Relaxed surfaces of WMoNiP3 (C2/m)

Miller indices refer to the conventional cell with roughly a = 12.7 Å, b = 3.3 Å, c = 8.5 Å, beta = 105.5°. A slab's termination, or an adsorbate's site, needn't be the most stable one. Unless it was free, the lattice is the bulk crystal's, which may come from another functional.

A (100) slab with H added as an adsorbate (1 H, 8 Mo, 8 Ni, 24 P and 8 W atoms), relaxed in RPBE with the first 39 atoms held:
49
Lattice="6.5552 0 0 0 8.5582 0 0 0 27.0394" pbc="T T F"
P 0 2.201 5.857
P 3.278 5.269 6.521
P 0 5.649 6.528
Ni 1.359 3.884 6.56
Ni 5.197 3.884 6.56
Ni 3.278 7.508 6.835
Ni 0 7.801 6.772
P 1.677 8.512 7.928
P 4.879 8.512 7.928
W 0 1.739 8.285
Mo 1.645 5.989 8.463
Mo 4.91 5.989 8.463
W 3.278 1.66 8.553
P 1.653 3.565 8.678
P 4.903 3.565 8.678
Mo 0 4.219 10.33
Mo 3.278 4.219 10.33
P 0 6.648 10.264
P 3.278 6.648 10.264
W 1.639 8.557 10.356
W 4.916 8.557 10.356
P 0 1.783 10.939
P 3.278 1.783 10.939
P 1.639 4.225 12.27
P 4.916 4.225 12.27
Ni 1.639 1.659 12.5
Ni 4.916 1.659 12.5
Ni 0 5.938 12.5
Ni 3.278 5.938 12.5
P 1.639 7.652 12.73
P 4.916 7.652 12.73
P 0 1.536 14.061
P 3.278 1.536 14.061
W 1.639 3.32 14.644
W 4.916 3.32 14.644
P 0 5.229 14.736
P 3.278 5.229 14.736
Mo 0 7.658 14.67
Mo 3.278 7.658 14.67
W 0 1.691 16.42
W 3.277 1.693 16.418
Mo 1.585 5.85 16.488
Mo 4.971 5.85 16.488
P 1.647 8.285 16.487
P 4.908 8.285 16.487
P 1.635 3.345 17.125
P 4.92 3.345 17.125
H 3.278 5.884 17.467
P 0 5.92 18.248

A (100) slab with H added as an adsorbate (1 H, 8 Mo, 8 Ni, 24 P and 8 W atoms), relaxed in RPBE with the first 33 atoms held:
49
Lattice="6.5552 0 0 0 8.5582 0 0 0 27.0394" pbc="T T F"
P 0 5.983 6.313
P 1.65 3.354 7.413
P 4.905 3.354 7.413
W 0 1.689 8.118
W 3.278 1.675 8.133
Mo 1.532 5.837 8.089
Mo 5.024 5.837 8.089
P 1.638 8.277 8.059
P 4.917 8.277 8.059
P 0 5.229 9.803
P 3.278 5.229 9.803
W 1.639 3.32 9.896
W 4.916 3.32 9.896
Mo 0 7.658 9.87
Mo 3.278 7.658 9.87
P 0 1.536 10.478
P 3.278 1.536 10.478
P 1.639 7.652 11.809
P 4.916 7.652 11.809
Ni 1.639 1.659 12.039
Ni 4.916 1.659 12.039
Ni 0 5.938 12.039
Ni 3.278 5.938 12.039
P 1.639 4.225 12.27
P 4.916 4.225 12.27
P 0 1.783 13.601
P 3.278 1.783 13.601
Mo 0 4.219 14.209
Mo 3.278 4.219 14.209
W 1.639 8.557 14.183
W 4.916 8.557 14.183
P 0 6.648 14.276
P 3.278 6.648 14.276
P 1.652 3.564 15.879
P 4.901 3.555 15.872
W 3.27 1.668 15.981
W 6.542 1.681 16.139
Mo 1.649 5.997 16.07
Mo 4.912 5.989 16.083
P 1.669 8.518 16.616
P 4.873 8.52 16.617
Ni 3.275 7.546 17.706
Ni 6.549 7.781 17.756
Ni 5.127 3.945 17.986
Ni 1.467 3.976 18.001
P 3.296 5.33 18.031
P 0.008 5.636 18.03
P 0.175 2.23 18.684
H 5.355 2.64 19.186

A (100) slab with H added as an adsorbate (1 H, 8 Mo, 8 Ni, 24 P and 8 W atoms), relaxed in RPBE with the first 39 atoms held:
49
Lattice="6.5552 0 0 0 8.5582 0 0 0 27.0394" pbc="T T F"
P 0 2.201 5.857
P 3.278 5.269 6.521
P 0 5.649 6.528
Ni 1.359 3.884 6.56
Ni 5.197 3.884 6.56
Ni 3.278 7.508 6.835
Ni 0 7.801 6.772
P 1.677 8.512 7.928
P 4.879 8.512 7.928
W 0 1.739 8.285
Mo 1.645 5.989 8.463
Mo 4.91 5.989 8.463
W 3.278 1.66 8.553
P 1.653 3.565 8.678
P 4.903 3.565 8.678
Mo 0 4.219 10.33
Mo 3.278 4.219 10.33
P 0 6.648 10.264
P 3.278 6.648 10.264
W 1.639 8.557 10.356
W 4.916 8.557 10.356
P 0 1.783 10.939
P 3.278 1.783 10.939
P 1.639 4.225 12.27
P 4.916 4.225 12.27
Ni 1.639 1.659 12.5
Ni 4.916 1.659 12.5
Ni 0 5.938 12.5
Ni 3.278 5.938 12.5
P 1.639 7.652 12.73
P 4.916 7.652 12.73
P 0 1.536 14.061
P 3.278 1.536 14.061
W 1.639 3.32 14.644
W 4.916 3.32 14.644
P 0 5.229 14.736
P 3.278 5.229 14.736
Mo 0 7.658 14.67
Mo 3.278 7.658 14.67
W 0 1.702 16.422
W 3.278 1.707 16.411
Mo 1.548 5.878 16.418
Mo 5.008 5.878 16.418
P 1.639 8.288 16.482
P 4.917 8.288 16.482
P 1.633 3.393 17.121
P 4.922 3.393 17.121
P 0 6.292 18.272
H 0 7.677 18.696

A (100) slab with OH added as an adsorbate (1 H, 8 Mo, 8 Ni, 1 O, 24 P and 8 W atoms), relaxed in RPBE with the first 39 atoms held:
50
Lattice="6.5552 0 0 0 8.5582 0 0 0 27.0394" pbc="T T F"
P 0 2.201 5.857
P 3.278 5.269 6.521
P 0 5.649 6.528
Ni 1.359 3.884 6.56
Ni 5.197 3.884 6.56
Ni 3.278 7.508 6.835
Ni 0 7.801 6.772
P 1.677 8.512 7.928
P 4.879 8.512 7.928
W 0 1.739 8.285
Mo 1.645 5.989 8.463
Mo 4.91 5.989 8.463
W 3.278 1.66 8.553
P 1.653 3.565 8.678
P 4.903 3.565 8.678
Mo 0 4.219 10.33
Mo 3.278 4.219 10.33
P 0 6.648 10.264
P 3.278 6.648 10.264
W 1.639 8.557 10.356
W 4.916 8.557 10.356
P 0 1.783 10.939
P 3.278 1.783 10.939
P 1.639 4.225 12.27
P 4.916 4.225 12.27
Ni 1.639 1.659 12.5
Ni 4.916 1.659 12.5
Ni 0 5.938 12.5
Ni 3.278 5.938 12.5
P 1.639 7.652 12.73
P 4.916 7.652 12.73
P 0 1.536 14.061
P 3.278 1.536 14.061
W 1.639 3.32 14.644
W 4.916 3.32 14.644
P 0 5.229 14.736
P 3.278 5.229 14.736
Mo 0 7.658 14.67
Mo 3.278 7.658 14.67
W 0 1.686 16.417
W 3.277 1.701 16.417
Mo 1.558 5.862 16.523
Mo 4.997 5.863 16.523
P 1.638 8.296 16.465
P 4.917 8.296 16.465
P 1.612 3.334 17.124
P 4.943 3.334 17.124
O 3.278 6.041 17.893
P 0 5.954 18.295
H 3.278 5.351 18.576

A (100) slab with OH added as an adsorbate (1 H, 8 Mo, 8 Ni, 1 O, 24 P and 8 W atoms), relaxed in RPBE with the first 39 atoms held:
50
Lattice="6.5552 0 0 0 8.5582 0 0 0 27.0394" pbc="T T F"
P 0 2.201 5.857
P 3.278 5.269 6.521
P 0 5.649 6.528
Ni 1.359 3.884 6.56
Ni 5.197 3.884 6.56
Ni 3.278 7.508 6.835
Ni 0 7.801 6.772
P 1.677 8.512 7.928
P 4.879 8.512 7.928
W 0 1.739 8.285
Mo 1.645 5.989 8.463
Mo 4.91 5.989 8.463
W 3.278 1.66 8.553
P 1.653 3.565 8.678
P 4.903 3.565 8.678
Mo 0 4.219 10.33
Mo 3.278 4.219 10.33
P 0 6.648 10.264
P 3.278 6.648 10.264
W 1.639 8.557 10.356
W 4.916 8.557 10.356
P 0 1.783 10.939
P 3.278 1.783 10.939
P 1.639 4.225 12.27
P 4.916 4.225 12.27
Ni 1.639 1.659 12.5
Ni 4.916 1.659 12.5
Ni 0 5.938 12.5
Ni 3.278 5.938 12.5
P 1.639 7.652 12.73
P 4.916 7.652 12.73
P 0 1.536 14.061
P 3.278 1.536 14.061
W 1.639 3.32 14.644
W 4.916 3.32 14.644
P 0 5.229 14.736
P 3.278 5.229 14.736
Mo 0 7.658 14.67
Mo 3.278 7.658 14.67
W 0.003 1.686 16.418
W 3.275 1.665 16.402
Mo 5.015 5.808 16.449
Mo 1.543 5.805 16.451
P 1.64 8.27 16.477
P 4.915 8.271 16.476
P 1.665 3.354 17.125
P 4.89 3.35 17.125
P 0.003 5.846 18.199
O 0.059 5.107 19.678
H 5.713 4.901 19.993

A (100) slab (8 Mo, 8 Ni, 24 P and 8 W atoms), relaxed in RPBE with the first 39 atoms held:
48
Lattice="6.5552 0 0 0 8.5582 0 0 0 27.0394" pbc="T T F"
P 0 2.201 5.857
P 3.278 5.269 6.521
P 0 5.649 6.528
Ni 1.359 3.884 6.56
Ni 5.197 3.884 6.56
Ni 3.278 7.508 6.835
Ni 0 7.801 6.772
P 1.677 8.512 7.928
P 4.879 8.512 7.928
W 0 1.739 8.285
Mo 1.645 5.989 8.463
Mo 4.91 5.989 8.463
W 3.278 1.66 8.553
P 1.653 3.565 8.678
P 4.903 3.565 8.678
Mo 0 4.219 10.33
Mo 3.278 4.219 10.33
P 0 6.648 10.264
P 3.278 6.648 10.264
W 1.639 8.557 10.356
W 4.916 8.557 10.356
P 0 1.783 10.939
P 3.278 1.783 10.939
P 1.639 4.225 12.27
P 4.916 4.225 12.27
Ni 1.639 1.659 12.5
Ni 4.916 1.659 12.5
Ni 0 5.938 12.5
Ni 3.278 5.938 12.5
P 1.639 7.652 12.73
P 4.916 7.652 12.73
P 0 1.536 14.061
P 3.278 1.536 14.061
W 1.639 3.32 14.644
W 4.916 3.32 14.644
P 0 5.229 14.736
P 3.278 5.229 14.736
Mo 0 7.658 14.67
Mo 3.278 7.658 14.67
W 0 1.692 16.419
W 3.277 1.678 16.405
Mo 1.53 5.838 16.452
Mo 5.025 5.839 16.452
P 1.638 8.278 16.48
P 4.917 8.279 16.48
P 1.65 3.356 17.127
P 4.905 3.356 17.127
P 0 5.997 18.229

A (100) slab (8 Mo, 8 Ni, 24 P and 8 W atoms), relaxed in RPBE with the first 25 atoms held:
48
Lattice="6.5552 0 0 0 8.5582 0 0 0 27.0394" pbc="T T F"
P 0 5.983 6.313
P 1.65 3.354 7.413
P 4.905 3.354 7.413
W 0 1.689 8.118
W 3.278 1.675 8.133
Mo 1.532 5.837 8.089
Mo 5.024 5.837 8.089
P 1.638 8.277 8.059
P 4.917 8.277 8.059
P 0 5.229 9.803
P 3.278 5.229 9.803
W 1.639 3.32 9.896
W 4.916 3.32 9.896
Mo 0 7.658 9.87
Mo 3.278 7.658 9.87
P 0 1.536 10.478
P 3.278 1.536 10.478
P 1.639 7.652 11.809
P 4.916 7.652 11.809
Ni 1.639 1.659 12.039
Ni 4.916 1.659 12.039
Ni 0 5.938 12.039
Ni 3.278 5.938 12.039
P 1.639 4.225 12.27
P 4.916 4.225 12.27
P 3.278 1.728 13.627
P 0 1.744 13.668
Mo 0 4.2 14.2
Mo 3.278 4.218 14.171
W 1.622 8.511 14.191
W 4.934 8.511 14.191
P 0 6.619 14.338
P 3.278 6.627 14.324
P 1.661 3.542 15.852
P 4.895 3.542 15.852
W 3.278 1.637 16
Mo 1.648 5.957 16.099
Mo 4.907 5.957 16.099
W 0 1.716 16.273
P 1.676 8.487 16.627
P 4.879 8.487 16.627
Ni 3.278 7.481 17.717
Ni 0 7.764 17.782
Ni 1.366 3.846 17.977
Ni 5.189 3.846 17.977
P 3.278 5.235 18.038
P 0 5.611 18.041
P 0 2.179 18.703

A (100) slab with H added as an adsorbate (1 H, 8 Mo, 8 Ni, 24 P and 8 W atoms), relaxed in RPBE with the first 25 atoms held:
49
Lattice="6.5552 0 0 0 8.5582 0 0 0 27.0394" pbc="T T F"
P 0 2.201 5.857
P 3.278 5.269 6.521
P 0 5.649 6.528
Ni 1.359 3.884 6.56
Ni 5.197 3.884 6.56
Ni 3.278 7.508 6.835
Ni 0 7.801 6.772
P 1.677 8.512 7.928
P 4.879 8.512 7.928
W 0 1.739 8.285
Mo 1.645 5.989 8.463
Mo 4.91 5.989 8.463
W 3.278 1.66 8.553
P 1.653 3.565 8.678
P 4.903 3.565 8.678
Mo 0 4.219 10.33
Mo 3.278 4.219 10.33
P 0 6.648 10.264
P 3.278 6.648 10.264
W 1.639 8.557 10.356
W 4.916 8.557 10.356
P 0 1.783 10.939
P 3.278 1.783 10.939
P 1.639 4.225 12.27
P 4.916 4.225 12.27
Ni 3.278 5.943 12.491
Ni 0 5.965 12.496
Ni 1.625 1.324 12.62
Ni 4.93 1.324 12.62
P 1.644 7.586 12.726
P 4.911 7.586 12.726
P 0 1.597 14.091
P 3.278 1.611 14.088
W 1.642 3.368 14.609
W 4.914 3.368 14.609
P 0 5.262 14.735
P 3.278 5.258 14.736
Mo 0 7.675 14.69
Mo 3.278 7.677 14.667
W 0 1.721 16.433
W 3.278 1.716 16.43
Mo 1.589 5.886 16.493
Mo 4.966 5.886 16.493
P 1.649 8.313 16.492
P 4.906 8.313 16.492
P 1.636 3.379 17.104
P 4.919 3.379 17.104
H 3.278 5.917 17.473
P 0 5.964 18.249

A (100) slab with H added as an adsorbate (1 H, 8 Mo, 8 Ni, 24 P and 8 W atoms), relaxed in RPBE with the first 25 atoms held:
49
Lattice="6.5552 0 0 0 8.5582 0 0 0 27.0394" pbc="T T F"
P 0 5.983 6.313
P 1.65 3.354 7.413
P 4.905 3.354 7.413
W 0 1.689 8.118
W 3.278 1.675 8.133
Mo 1.532 5.837 8.089
Mo 5.024 5.837 8.089
P 1.638 8.277 8.059
P 4.917 8.277 8.059
P 0 5.229 9.803
P 3.278 5.229 9.803
W 1.639 3.32 9.896
W 4.916 3.32 9.896
Mo 0 7.658 9.87
Mo 3.278 7.658 9.87
P 0 1.536 10.478
P 3.278 1.536 10.478
P 1.639 7.652 11.809
P 4.916 7.652 11.809
Ni 1.639 1.659 12.039
Ni 4.916 1.659 12.039
Ni 0 5.938 12.039
Ni 3.278 5.938 12.039
P 1.639 4.225 12.27
P 4.916 4.225 12.27
P 3.276 1.719 13.624
P 0 1.737 13.651
Mo 0.001 4.194 14.203
Mo 3.278 4.214 14.171
W 1.613 8.504 14.188
W 4.937 8.503 14.19
P -0.001 6.606 14.341
P 3.281 6.621 14.332
P 1.661 3.533 15.865
P 4.892 3.524 15.859
W 3.27 1.635 15.991
Mo 4.911 5.949 16.108
Mo 1.651 5.956 16.094
W 6.542 1.653 16.169
P 1.667 8.484 16.628
P 4.875 8.485 16.632
Ni 3.274 7.505 17.717
Ni 6.55 7.738 17.774
Ni 1.463 3.918 17.993
Ni 5.126 3.893 17.981
P 3.292 5.281 18.046
P 0.01 5.589 18.067
P 0.164 2.196 18.71
H 5.345 2.622 19.202

A (100) slab with H added as an adsorbate (1 H, 8 Mo, 8 Ni, 24 P and 8 W atoms), relaxed in RPBE with the first 25 atoms held:
49
Lattice="6.5552 0 0 0 8.5582 0 0 0 27.0394" pbc="T T F"
P 0 5.983 6.313
P 1.65 3.354 7.413
P 4.905 3.354 7.413
W 0 1.689 8.118
W 3.278 1.675 8.133
Mo 1.532 5.837 8.089
Mo 5.024 5.837 8.089
P 1.638 8.277 8.059
P 4.917 8.277 8.059
P 0 5.229 9.803
P 3.278 5.229 9.803
W 1.639 3.32 9.896
W 4.916 3.32 9.896
Mo 0 7.658 9.87
Mo 3.278 7.658 9.87
P 0 1.536 10.478
P 3.278 1.536 10.478
P 1.639 7.652 11.809
P 4.916 7.652 11.809
Ni 1.639 1.659 12.039
Ni 4.916 1.659 12.039
Ni 0 5.938 12.039
Ni 3.278 5.938 12.039
P 1.639 4.225 12.27
P 4.916 4.225 12.27
P 0 1.741 13.642
P 3.278 1.723 13.628
Mo 0 4.19 14.211
Mo 3.278 4.213 14.165
W 1.614 8.506 14.186
W 4.941 8.506 14.186
P 0 6.602 14.344
P 3.278 6.622 14.329
P 1.674 3.531 15.881
P 4.881 3.531 15.881
W 3.278 1.635 16.002
W 0 1.629 16.136
Mo 1.671 5.955 16.089
Mo 4.885 5.955 16.089
P 1.653 8.492 16.634
P 4.902 8.492 16.634
Ni 0 7.629 17.718
Ni 3.278 7.597 17.712
Ni 1.662 3.951 18.033
Ni 4.893 3.951 18.033
P 3.278 5.436 18.042
P 0 5.468 18.091
P 0 2.526 18.507
H 0 1.712 19.682

A (100) slab with N added as an adsorbate (8 Mo, 1 N, 8 Ni, 24 P and 8 W atoms), relaxed in RPBE with the first 25 atoms held:
49
Lattice="6.5552 0 0 0 8.5582 0 0 0 27.0394" pbc="T T F"
P 0 2.201 5.857
P 3.278 5.269 6.521
P 0 5.649 6.528
Ni 1.359 3.884 6.56
Ni 5.197 3.884 6.56
Ni 3.278 7.508 6.835
Ni 0 7.801 6.772
P 1.677 8.512 7.928
P 4.879 8.512 7.928
W 0 1.739 8.285
Mo 1.645 5.989 8.463
Mo 4.91 5.989 8.463
W 3.278 1.66 8.553
P 1.653 3.565 8.678
P 4.903 3.565 8.678
Mo 0 4.219 10.33
Mo 3.278 4.219 10.33
P 0 6.648 10.264
P 3.278 6.648 10.264
W 1.639 8.557 10.356
W 4.916 8.557 10.356
P 0 1.783 10.939
P 3.278 1.783 10.939
P 1.639 4.225 12.27
P 4.916 4.225 12.27
Ni 0 5.949 12.479
Ni 3.278 5.976 12.458
Ni 1.625 1.405 12.58
Ni 4.93 1.405 12.58
P 1.633 7.637 12.758
P 4.922 7.637 12.758
P 0 1.526 14.082
P 3.278 1.534 14.081
W 1.642 3.323 14.633
W 4.913 3.323 14.633
P 3.278 5.19 14.604
P 0 5.197 14.684
Mo 0 7.586 14.693
Mo 3.278 7.601 14.678
W 0 1.618 16.424
W 3.278 1.634 16.433
P 1.635 8.241 16.492
P 4.92 8.241 16.492
Mo 1.681 5.775 16.65
Mo 4.874 5.775 16.65
P 1.614 3.25 17.122
P 4.942 3.25 17.122
N 3.278 5.791 17.604
P 0 5.851 18.277

A (100) slab with N added as an adsorbate (8 Mo, 1 N, 8 Ni, 24 P and 8 W atoms), relaxed in RPBE with the first 25 atoms held:
49
Lattice="6.5552 0 0 0 8.5582 0 0 0 27.0394" pbc="T T F"
P 0 2.201 5.857
P 3.278 5.269 6.521
P 0 5.649 6.528
Ni 1.359 3.884 6.56
Ni 5.197 3.884 6.56
Ni 3.278 7.508 6.835
Ni 0 7.801 6.772
P 1.677 8.512 7.928
P 4.879 8.512 7.928
W 0 1.739 8.285
Mo 1.645 5.989 8.463
Mo 4.91 5.989 8.463
W 3.278 1.66 8.553
P 1.653 3.565 8.678
P 4.903 3.565 8.678
Mo 0 4.219 10.33
Mo 3.278 4.219 10.33
P 0 6.648 10.264
P 3.278 6.648 10.264
W 1.639 8.557 10.356
W 4.916 8.557 10.356
P 0 1.783 10.939
P 3.278 1.783 10.939
P 1.639 4.225 12.27
P 4.916 4.225 12.27
Ni 3.276 5.916 12.529
Ni 0.001 5.957 12.483
Ni 1.635 1.293 12.653
Ni 4.918 1.275 12.661
P 1.645 7.565 12.705
P 4.902 7.557 12.693
P 0.004 1.7 14.082
P 3.275 1.685 14.108
W 1.66 3.447 14.625
W 4.897 3.431 14.594
Mo 6.526 7.789 14.611
P 0.009 5.359 14.728
Mo 3.271 7.75 14.651
P 3.292 5.341 14.851
W 6.45 1.777 16.414
Mo 5.045 5.921 16.45
Mo 1.55 6.026 16.417
P 1.611 8.402 16.416
W 3.297 1.776 16.456
P 4.91 8.349 16.515
P 4.884 3.509 17.113
P 1.56 3.313 17.166
N 1.45 4.718 18.101
P 0.152 5.876 18.375

A (100) slab (8 Mo, 8 Ni, 24 P and 8 W atoms), relaxed in RPBE with the first 25 atoms held:
48
Lattice="6.5552 0 0 0 8.5582 0 0 0 27.0394" pbc="T T F"
P 0 2.201 5.857
P 3.278 5.269 6.521
P 0 5.649 6.528
Ni 1.359 3.884 6.56
Ni 5.197 3.884 6.56
Ni 3.278 7.508 6.835
Ni 0 7.801 6.772
P 1.677 8.512 7.928
P 4.879 8.512 7.928
W 0 1.739 8.285
Mo 1.645 5.989 8.463
Mo 4.91 5.989 8.463
W 3.278 1.66 8.553
P 1.653 3.565 8.678
P 4.903 3.565 8.678
Mo 0 4.219 10.33
Mo 3.278 4.219 10.33
P 0 6.648 10.264
P 3.278 6.648 10.264
W 1.639 8.557 10.356
W 4.916 8.557 10.356
P 0 1.783 10.939
P 3.278 1.783 10.939
P 1.639 4.225 12.27
P 4.916 4.225 12.27
Ni 3.278 5.932 12.518
Ni 0 5.957 12.489
Ni 1.623 1.307 12.627
Ni 4.932 1.307 12.627
P 1.651 7.569 12.713
P 4.904 7.569 12.713
P 0 1.638 14.09
P 3.278 1.631 14.079
W 1.651 3.389 14.604
W 4.904 3.389 14.604
Mo 0 7.726 14.634
P 0 5.299 14.738
Mo 3.278 7.688 14.696
P 3.278 5.284 14.83
W 0 1.748 16.431
W 3.278 1.728 16.416
Mo 1.512 5.906 16.471
Mo 5.044 5.906 16.471
P 1.621 8.338 16.467
P 4.934 8.338 16.467
P 1.649 3.415 17.105
P 4.906 3.415 17.105
P 0 6.121 18.255

A (100) slab (8 Mo, 8 Ni, 24 P and 8 W atoms), relaxed in r2SCAN with the first 18 atoms held:
48
Lattice="6.5337 0 0 0 8.4648 0 0 0 26.8959" pbc="T T F"
W 1.633 0.006 11.549
W 4.9 0.006 11.549
Mo 0 4.181 11.527
Mo 3.267 4.181 11.527
P 0 6.584 11.457
P 3.267 6.584 11.457
P 0 1.756 12.143
P 3.267 1.756 12.143
P 1.633 4.214 13.448
P 4.9 4.214 13.448
Ni 1.633 1.651 13.672
Ni 4.9 1.651 13.672
Ni 0 5.883 13.672
Ni 3.267 5.883 13.672
P 1.633 7.552 13.896
P 4.9 7.552 13.896
P 0 1.545 15.201
P 3.267 1.545 15.201
P 0 2.246 7.112
P 3.267 5.238 7.749
Ni 1.367 3.886 7.808
Ni 5.167 3.886 7.808
P 0 5.597 7.77
Ni 0 7.708 8.037
Ni 3.267 7.448 8.105
P 1.663 8.434 9.141
P 4.87 8.434 9.141
W 0 1.732 9.499
Mo 1.638 5.935 9.685
Mo 4.895 5.935 9.685
W 3.267 1.642 9.77
P 1.648 3.531 9.891
P 4.886 3.531 9.891
W 1.65 3.297 15.794
W 4.884 3.297 15.794
Mo 0 7.598 15.81
P 0 5.189 15.871
Mo 3.267 7.563 15.857
P 3.267 5.174 15.959
W 0 1.689 17.544
W 3.267 1.679 17.531
Mo 1.506 5.788 17.59
Mo 5.028 5.788 17.59
P 1.623 8.207 17.605
P 4.91 8.207 17.605
P 1.639 3.321 18.255
P 4.895 3.321 18.255
P 0 5.949 19.355

A (100) slab (4 Mo, 4 Ni, 12 P and 4 W atoms), relaxed in r2SCAN with the first 9 atoms held:
24
Lattice="3.2668 0 0 0 8.4648 0 0 0 25.5914" pbc="T T F"
W 1.633 0.006 11.549
Mo 0 4.181 11.527
P 0 6.584 11.457
P 0 1.756 12.143
P 1.633 4.214 13.448
Ni 1.633 1.651 13.672
Ni 0 5.883 13.672
P 1.633 7.552 13.896
P 0 1.545 15.201
P 0 2.449 7.259
Ni 1.633 3.901 7.772
P 0 5.476 7.751
Ni 0 7.612 8.062
P 1.633 8.419 9.149
W 0 1.656 9.643
Mo 1.633 5.927 9.668
P 1.633 3.518 9.887
W 1.633 3.284 15.8
Mo 0 7.6 15.842
P 0 5.198 15.901
W 0 1.716 17.535
Mo 1.633 5.779 17.459
P 1.633 8.199 17.654
P 1.633 3.389 18.276

A (201) slab (12 Mo, 12 Ni, 36 P and 12 W atoms), relaxed in r2SCAN with the first 30 atoms held:
72
Lattice="6.5337 0 0 -1.6334 11.801 0 0 0 27.8192" pbc="T T F"
P 0 0.378 11.649
P 3.267 0.378 11.649
Ni 1.633 4.545 11.73
Ni 4.9 4.545 11.73
P 0 8.713 11.81
P 3.267 8.713 11.81
W 1.633 7.048 12.702
W 4.9 7.048 12.702
Mo 1.633 10.154 12.947
Mo 4.9 10.154 12.947
P 0 5.242 13.094
P 3.267 5.242 13.094
P 1.633 2.463 13.242
P 4.9 2.463 13.242
Ni 0 0.917 13.91
Ni 3.267 0.917 13.91
P 0 11.172 14.577
P 3.267 11.172 14.577
P 1.633 8.393 14.725
P 4.9 8.393 14.725
Mo 0 3.481 14.872
Mo 3.267 3.481 14.872
W 0 6.588 15.117
W 3.267 6.588 15.117
P 1.633 4.923 16.009
P 4.9 4.923 16.009
Ni 0 9.09 16.089
Ni 3.267 9.09 16.089
P 0 1.457 16.17
P 3.267 1.457 16.17
P 1.617 4.175 7.385
P 4.916 4.179 7.397
Ni 4.898 11.433 8.309
W -0.005 2.487 8.439
W 3.265 2.548 8.412
P 1.723 0.778 8.629
P 4.804 0.776 8.626
Mo 0.002 5.483 8.678
Mo 3.263 5.479 8.668
P 4.901 9.404 8.958
P 1.633 9.561 8.97
Ni 0.042 8.087 9.679
Ni 3.227 8.081 9.679
P 1.633 6.554 10.177
P 4.9 6.552 10.172
P 0.001 3.819 10.374
P 3.267 3.825 10.376
Mo 0.007 10.699 10.46
Mo 3.259 10.695 10.457
W 1.633 2.013 10.773
W 4.903 2.01 10.775
W -0.002 11.625 17.045
W 3.268 11.623 17.047
Mo 1.641 2.94 17.363
Mo 4.893 2.936 17.359
P 1.634 9.811 17.443
P 4.9 9.816 17.446
P 0 7.084 17.647
P 3.267 7.081 17.642
Ni 4.858 5.548 18.14
Ni 1.673 5.554 18.14
P 3.267 4.075 18.849
P 0 4.231 18.861
Mo 4.898 8.153 19.141
P 1.729 1.059 19.193
P 4.811 1.057 19.19
Mo 1.637 8.157 19.151
W 1.635 11.087 19.407
W 4.905 11.149 19.38
Ni 0.002 2.202 19.51
P -0.016 9.456 20.422
P 3.283 9.46 20.434

A (111) slab (8 Mo, 8 Ni, 24 P and 8 W atoms), relaxed in r2SCAN with the first 18 atoms held:
48
Lattice="6.5065 0 0 -1.3273 8.9758 0 0 0 25.3089" pbc="T T F"
W 4.106 1.196 11.076
Mo 3.407 5.733 11.088
Ni 0 0 11.215
Ni -0.664 4.488 11.215
Mo 1.772 3.243 11.343
W 1.073 7.78 11.355
P 3.368 8.014 12.115
P 6.066 2.353 12.161
P 1.228 5.429 12.183
P 3.131 2.236 13.126
P 4.8 5.313 13.148
P -0.336 8.627 13.193
Mo 2.587 4.423 13.966
W 1.959 8.861 13.954
Ni 5.023 3.178 14.093
Ni 4.359 7.665 14.093
Mo 0.952 1.932 14.221
W 0.253 6.47 14.233
P 2.728 2.251 7.254
P 4.833 4.839 7.418
P -0.252 8.231 7.568
Ni 0.83 1.52 8.387
W 4.797 2.513 8.417
Mo 4.286 6.975 8.389
Ni 0.141 5.82 8.501
W 3.161 0.192 8.551
Mo 2.67 4.532 8.613
P 5.548 0.368 9.134
P 0.437 3.686 9.119
P 2.037 6.771 9.202
P 1.817 0.965 10.331
P 3.96 3.555 10.317
P -0.931 6.671 10.318
P 5.29 0.995 14.991
P 0.399 4.111 14.992
P 2.543 6.701 14.977
P 2.322 0.894 16.107
P 3.922 3.979 16.19
P 5.318 7.297 16.175
Mo 1.689 3.134 16.696
Ni 4.218 1.846 16.808
W 1.198 7.473 16.758
Mo 0.073 0.691 16.92
W -0.438 5.152 16.892
Ni 3.529 6.146 16.922
P 3.284 8.41 17.741
P 6.032 2.827 17.89
P 1.631 5.415 18.055

A (001) slab (8 Mo, 8 Ni, 24 P and 8 W atoms), relaxed in r2SCAN with the first 22 atoms held:
48
Lattice="3.2668 0 0 0 12.5962 0 0 0 31.078" pbc="T T F"
P 1.633 1.448 11.957
P 0 7.746 11.957
W 1.633 3.819 12.485
W 0 10.117 12.485
P 1.633 5.843 13.987
P 0 12.141 13.987
P 0 3.235 14.282
P 1.633 9.533 14.282
Mo 1.633 1.407 14.458
Mo 0 7.705 14.458
Ni 0 5.189 15.539
Ni 1.633 11.487 15.539
Mo 0 2.672 16.62
Mo 1.633 8.97 16.62
P 1.633 0.845 16.796
P 0 7.143 16.796
P 1.633 4.535 17.091
P 0 10.833 17.091
W 0 0.261 18.593
W 1.633 6.559 18.593
P 0 2.632 19.121
P 1.633 8.93 19.121
Ni 1.633 1.317 8.38
P 1.633 3.419 8.522
P 0 9.309 8.522
Mo 1.633 11.123 8.644
Mo 0 5.195 8.794
P 1.633 6.971 8.792
P 0 0.228 9.128
W 0 2.441 10.349
W 1.633 8.888 10.41
Ni 1.633 6.313 10.912
P 1.633 11.218 11.004
P 0 4.807 11.055
Ni 0 0.024 11.7
Ni 1.633 4.056 19.378
P 1.633 11.869 20.023
P 0 5.458 20.074
Ni 0 10.363 20.166
W 1.633 1.638 20.729
W 0 7.788 20.668
P 1.633 3.852 21.95
P 0 9.705 22.286
Mo 1.633 11.481 22.284
Mo 0 5.553 22.434
P 0 0.661 22.556
P 1.633 7.366 22.556
Ni 0 2.762 22.698
